Relaxed structures: P-3m1 SnS2(0001) on P-3m1 Tm2O2S(0001)

1 cell of SnS2(0001) on 1 of Tm2O2S(0001), with [2-1-10] along [11-20]; the film is strained by +1.1% and +1.1% in the plane and −0.9% along its normal. The learned potential PET-MAD placed the film on the substrate, for up to three pairs of terminations. DFT then relaxed up to 6 Å on each side of the interface, with the rest of the substrate held and the rest of the film rigid, and the same atoms of each slab alone.

The interface (6 O, 11 S, 4 Sn and 6 Tm atoms), relaxed in r2SCAN+rVV10:
27
Lattice="3.7054 0 0 -1.8527 3.209 0 0 0 56" pbc="T T F"
O -0.001 2.14 7.383
Tm 1.851 1.07 8.005
S 3.704 0.001 9.904
Tm -0.002 2.139 11.793
O 1.853 1.07 12.413
O 0 2.139 14.086
Tm 1.853 1.07 14.651
S 0 0 16.486
Tm 0 2.139 18.322
O 1.853 1.07 18.887
O 0 2.14 20.561
Tm 1.852 1.07 21.127
S 3.704 0.001 22.971
Tm -0.003 2.141 24.819
O 1.85 1.071 25.385
S -0.004 2.142 27.895
Sn 3.701 0.003 29.339
S 1.849 1.073 30.788
S -0.005 2.144 33.84
Sn 3.701 0.005 35.289
S 1.848 1.075 36.738
S -0.005 2.144 39.718
Sn 3.701 0.005 41.167
S 1.848 1.075 42.616
S -0.006 2.147 45.594
Sn -0.004 0.008 47.043
S 1.849 1.078 48.492

The strained slab of P-3m1 SnS2(0001) alone (8 S and 4 Sn atoms), relaxed in r2SCAN+rVV10:
12
Lattice="3.7054 0 0 -1.8527 3.209 0 0 0 33.6" pbc="T T F"
S -0.003 2.144 6.535
Sn -0.001 0.006 7.984
S 1.851 1.074 9.434
S -0.004 2.147 12.412
Sn -0.004 0.007 13.861
S 1.848 1.077 15.31
S -0.004 2.147 18.29
Sn -0.004 0.007 19.739
S 1.848 1.077 21.188
S -0.006 2.15 24.166
Sn -0.004 0.011 25.615
S 1.849 1.08 27.064
